Relaxed structures: R-3m NaYS2(10-14) on Fm-3m BaS(100)

5 cells of NaYS2(10-14) on 8 of BaS(100), with [3-2-1-1] along [011]; the film is strained by +2.1% and +1.1% in the plane and −0.5% along its normal. The learned potential PET-MAD placed the film on the substrate, for up to three pairs of terminations. DFT then relaxed up to 6 Å on each side of the interface, with the rest of the substrate held and the rest of the film rigid, and the same atoms of each slab alone.

The interface (48 Ba, 35 Na, 118 S and 35 Y atoms), relaxed in r2SCAN+rVV10:
236
Lattice="9.034 0 0 0 18.068 0 0 0 50.4" pbc="T T F"
S 0.002 0.002 7.259
S 4.519 0.002 7.259
Ba 2.262 2.259 7.253
Ba 6.779 2.259 7.253
S 0.002 4.519 7.259
S 4.519 4.519 7.259
Ba 2.262 6.776 7.253
Ba 6.779 6.776 7.253
S 0.002 9.036 7.259
S 4.519 9.036 7.259
Ba 2.262 11.293 7.253
Ba 6.779 11.293 7.253
S 0.002 13.553 7.259
S 4.519 13.553 7.259
Ba 2.262 15.81 7.253
Ba 6.779 15.81 7.253
Ba 0.004 0.004 10.393
Ba 4.521 0.004 10.393
S 2.26 2.264 10.385
S 6.777 2.264 10.385
Ba 0.004 4.521 10.393
Ba 4.521 4.521 10.393
S 2.26 6.781 10.385
S 6.777 6.781 10.385
Ba 0.004 9.038 10.393
Ba 4.521 9.038 10.393
S 2.26 11.298 10.385
S 6.777 11.298 10.385
Ba 0.004 13.555 10.393
Ba 4.521 13.555 10.393
S 2.26 15.815 10.385
S 6.777 15.815 10.385
S 0 0 13.602
S 4.517 0 13.602
Ba 2.259 2.259 13.602
Ba 6.775 2.259 13.602
S 0 4.517 13.602
S 4.517 4.517 13.602
Ba 2.259 6.776 13.602
Ba 6.775 6.776 13.602
S 0 9.034 13.602
S 4.517 9.034 13.602
Ba 2.259 11.293 13.602
Ba 6.775 11.293 13.602
S 0 13.551 13.602
S 4.517 13.551 13.602
Ba 2.259 15.81 13.602
Ba 6.775 15.81 13.602
Ba 0 0 16.796
Ba 4.517 0 16.796
S 2.259 2.259 16.796
S 6.775 2.259 16.796
Ba 0 4.517 16.796
Ba 4.517 4.517 16.796
S 2.259 6.776 16.796
S 6.775 6.776 16.796
Ba 0 9.034 16.796
Ba 4.517 9.034 16.796
S 2.259 11.293 16.796
S 6.775 11.293 16.796
Ba 0 13.551 16.796
Ba 4.517 13.551 16.796
S 2.259 15.81 16.796
S 6.775 15.81 16.796
S 4.5 0.001 19.923
Ba 6.801 2.248 19.936
S 4.523 4.512 19.938
Ba 2.248 6.781 19.948
S 4.534 9.035 19.931
Ba 2.269 2.255 20.02
Ba 6.772 6.783 20.005
S 9.009 9.039 20.011
Ba 2.269 11.306 19.965
Ba 6.759 11.283 20.044
Ba 2.271 15.819 20.047
Ba 6.77 15.805 19.991
S 0.037 18.062 20.031
S 0.005 4.518 20.067
S 4.523 13.561 20.073
S 9.026 13.55 20.073
Ba 4.638 0.013 23.047
S 6.873 2.201 22.982
Ba 4.547 4.529 23.035
S 2.212 6.806 23.023
S 2.346 11.373 23.02
Ba 4.411 9.041 23.054
S 6.726 15.739 23.099
Ba 8.982 0.029 23.235
Ba 9.021 4.515 23.202
S 6.571 6.756 23.24
Ba 0.082 8.983 23.193
Ba 9.019 13.523 23.16
S 2.475 2.337 23.323
S 2.236 16.051 23.331
S 6.805 11.06 23.351
Ba 4.49 13.573 23.368
Y 3.453 2.62 26.142
S 6.136 3.84 26.066
S 0.684 10.901 26.147
S 4.49 0.077 26.174
Y 5.715 6.441 26.153
S 8.146 7.539 26.234
Y 7.169 10.191 26.173
Na 5.796 15.581 26.216
Y 2.099 16.846 26.231
Na 7.118 1.273 26.275
S 0.964 1.493 26.327
S 2.87 5.287 26.265
Na 1.889 7.961 26.274
S 4.632 9.008 26.259
Na 3.365 11.535 26.285
S 2.772 14.249 26.318
S 8.541 16.063 26.315
S 6.571 12.842 26.375
Na 8.973 4.781 26.596
Y 0.224 13.463 26.711
S 3.568 2.709 28.9
S 5.429 6.401 28.914
S 7.133 10.058 28.937
Y 1.017 1.717 29.033
Na 6.376 3.623 28.981
Y 2.857 5.365 29
Na 8.23 7.31 29.049
S 1.847 17.141 28.993
Na 4.623 18.061 29.04
S 7.442 0.816 29.117
S 2.041 8.02 29.121
Y 4.611 9.011 29.05
Na 0.937 10.704 29.058
S 3.789 11.648 29.129
Y 6.339 12.667 29.071
Na 2.894 14.433 29.118
S 5.674 15.334 29.131
Y 8.274 16.282 29.067
S 0.242 4.402 29.163
S 9.009 13.571 29.223
S 0.935 1.822 31.799
S 2.742 5.436 31.799
S 4.549 9.05 31.799
S 6.356 12.663 31.799
S 8.163 16.277 31.799
Y 7.379 0.852 31.859
Na 3.764 2.661 31.858
S 6.591 3.5 31.919
Y 0.151 4.466 31.859
Na 5.57 6.274 31.858
S 8.398 7.114 31.919
Y 1.958 8.079 31.859
Na 7.377 9.888 31.858
S 1.171 10.727 31.919
Y 3.765 11.693 31.859
Na 0.15 13.501 31.858
S 2.978 14.341 31.919
Y 5.572 15.306 31.859
Na 1.957 17.115 31.858
S 4.785 17.954 31.919
S 7.293 0.902 34.597
S 0.066 4.516 34.597
S 1.872 8.129 34.597
S 3.679 11.743 34.597
S 5.486 15.357 34.597
Na 1.087 1.741 34.656
S 3.915 2.58 34.718
Y 6.509 3.545 34.657
Na 2.894 5.354 34.656
S 5.721 6.193 34.718
Y 8.316 7.159 34.657
Na 4.701 8.968 34.656
S 7.528 9.807 34.718
Y 1.088 10.773 34.657
Na 6.507 12.581 34.656
S 0.301 13.421 34.718
Y 2.895 14.386 34.657
Na 8.314 16.195 34.656
S 2.108 17.034 34.718
Y 4.702 18 34.657
S 6.423 3.595 37.395
S 8.23 7.209 37.395
S 1.002 10.823 37.395
S 2.809 14.436 37.395
S 4.616 18.05 37.395
Na 7.444 0.82 37.454
S 1.238 1.66 37.516
Y 3.832 2.625 37.455
Na 0.217 4.434 37.454
S 3.045 5.273 37.516
Y 5.639 6.239 37.455
Na 2.024 8.047 37.454
S 4.851 8.887 37.516
Y 7.446 9.852 37.455
Na 3.831 11.661 37.454
S 6.658 12.5 37.516
Y 0.219 13.466 37.455
Na 5.638 15.275 37.454
S 8.465 16.114 37.516
Y 2.025 17.08 37.455
S 3.757 2.662 40.19
S 5.564 6.275 40.19
S 7.37 9.889 40.19
S 0.143 13.503 40.19
S 1.95 17.116 40.19
S 7.603 0.739 40.261
Y 1.184 1.69 40.271
Na 6.566 3.514 40.278
S 0.376 4.352 40.261
Y 2.991 5.304 40.271
Na 8.373 7.128 40.278
S 2.183 7.966 40.261
Y 4.798 8.918 40.271
Na 1.145 10.742 40.278
S 3.989 11.58 40.261
Y 6.605 12.531 40.271
Na 2.952 14.355 40.278
S 5.796 15.193 40.261
Y 8.412 16.145 40.271
Na 4.759 17.969 40.278
Y 7.431 0.826 42.891
Y 0.204 4.439 42.891
Y 2.011 8.053 42.891
Y 3.817 11.667 42.891
Y 5.624 15.28 42.891
S 1.017 1.772 42.992
S 2.824 5.385 42.992
S 4.631 8.999 42.992
S 6.438 12.612 42.992
S 8.245 16.226 42.992
Na 3.937 2.572 43.057
Na 5.744 6.185 43.057
Na 7.551 9.799 43.057
Na 0.323 13.412 43.057
Na 2.13 17.026 43.057
S 6.76 3.419 43.161
S 8.567 7.032 43.161
S 1.34 10.646 43.161
S 3.147 14.259 43.161
S 4.953 17.873 43.161

The strained slab of R-3m NaYS2(10-14) alone (35 Na, 70 S and 35 Y atoms), relaxed in r2SCAN+rVV10:
140
Lattice="9.034 0 0 0 18.068 0 0 0 30.24" pbc="T T F"
S 4.448 0.065 6.618
S 6.257 3.678 6.617
S 8.063 7.291 6.62
S 0.835 10.905 6.618
S 2.641 14.518 6.618
Na 7.255 0.924 6.716
Na 0.029 4.537 6.713
Na 1.831 8.147 6.718
Na 3.639 11.762 6.717
Na 5.447 15.376 6.717
S 1.161 1.707 6.783
S 2.969 5.322 6.784
S 4.775 8.934 6.784
S 6.582 12.55 6.784
S 8.388 16.162 6.784
Y 3.777 2.656 6.887
Y 5.584 6.271 6.887
Y 7.391 9.883 6.888
Y 0.163 13.497 6.887
Y 1.971 17.111 6.886
Y 0.989 1.793 9.504
S 3.602 2.745 9.515
Na 6.446 3.58 9.498
Y 2.796 5.406 9.505
S 5.408 6.359 9.515
Na 8.253 7.192 9.499
Y 4.602 9.02 9.505
S 7.215 9.973 9.517
Na 1.027 10.811 9.498
Y 6.41 12.634 9.504
S 9.023 13.586 9.515
Na 2.832 14.423 9.496
Y 8.216 16.248 9.503
S 1.796 17.2 9.515
Na 4.639 18.036 9.497
S 7.452 0.822 9.585
S 0.225 4.436 9.586
S 2.031 8.049 9.586
S 3.838 11.662 9.586
S 5.645 15.276 9.586
Y 7.38 0.854 12.321
S 0.936 1.824 12.261
Na 3.765 2.663 12.32
Y 0.152 4.468 12.321
S 2.743 5.438 12.261
Na 5.571 6.276 12.32
Y 1.959 8.081 12.321
S 4.55 9.051 12.261
Na 7.378 9.89 12.32
Y 3.766 11.695 12.321
S 6.357 12.665 12.261
Na 0.151 13.503 12.32
Y 5.573 15.308 12.321
S 8.164 16.279 12.261
Na 1.958 17.117 12.32
S 6.592 3.502 12.382
S 8.399 7.116 12.382
S 1.172 10.729 12.382
S 2.979 14.343 12.382
S 4.785 17.956 12.382
S 7.294 0.904 15.059
Na 1.088 1.742 15.119
Y 6.51 3.547 15.119
S 0.067 4.518 15.059
Na 2.895 5.356 15.119
Y 8.317 7.161 15.119
S 1.873 8.131 15.059
Na 4.702 8.97 15.119
Y 1.089 10.774 15.119
S 3.68 11.745 15.059
Na 6.508 12.583 15.119
Y 2.896 14.388 15.119
S 5.487 15.358 15.059
Na 8.315 16.197 15.119
Y 4.703 18.002 15.119
S 3.916 2.582 15.18
S 5.722 6.195 15.18
S 7.529 9.809 15.18
S 0.302 13.422 15.18
S 2.109 17.036 15.18
Na 7.445 0.822 17.917
Y 3.833 2.627 17.918
S 6.424 3.597 17.857
Na 0.218 4.436 17.917
Y 5.64 6.241 17.918
S 8.231 7.211 17.857
Na 2.025 8.049 17.917
Y 7.447 9.854 17.918
S 1.004 10.825 17.857
Na 3.832 11.663 17.917
Y 0.22 13.468 17.918
S 2.81 14.438 17.857
Na 5.638 15.277 17.917
Y 2.026 17.081 17.918
S 4.617 18.052 17.857
S 1.239 1.661 17.978
S 3.046 5.275 17.978
S 4.852 8.889 17.978
S 6.659 12.502 17.978
S 8.466 16.116 17.978
S 7.604 0.741 20.724
Y 1.185 1.692 20.733
S 3.758 2.664 20.652
Na 6.567 3.516 20.74
S 0.377 4.354 20.724
Y 2.992 5.306 20.733
S 5.565 6.277 20.652
Na 8.374 7.13 20.74
S 2.184 7.968 20.724
Y 4.799 8.919 20.733
S 7.371 9.891 20.652
Na 1.147 10.743 20.74
S 3.99 11.582 20.724
Y 6.606 12.533 20.733
S 0.144 13.504 20.652
Na 2.953 14.357 20.74
S 5.797 15.195 20.724
Y 8.412 16.147 20.733
S 1.951 17.118 20.652
Na 4.76 17.971 20.74
Y 7.432 0.828 23.353
Y 0.205 4.441 23.353
Y 2.012 8.055 23.353
Y 3.818 11.669 23.353
Y 5.625 15.282 23.353
S 1.018 1.774 23.454
Na 3.938 2.574 23.52
S 2.825 5.387 23.454
Na 5.745 6.187 23.52
S 4.632 9.001 23.454
Na 7.552 9.801 23.52
S 6.439 12.614 23.454
Na 0.324 13.414 23.52
S 8.245 16.228 23.454
Na 2.131 17.028 23.52
S 6.761 3.421 23.623
S 8.568 7.034 23.623
S 1.341 10.648 23.623
S 3.148 14.261 23.623
S 4.954 17.875 23.623
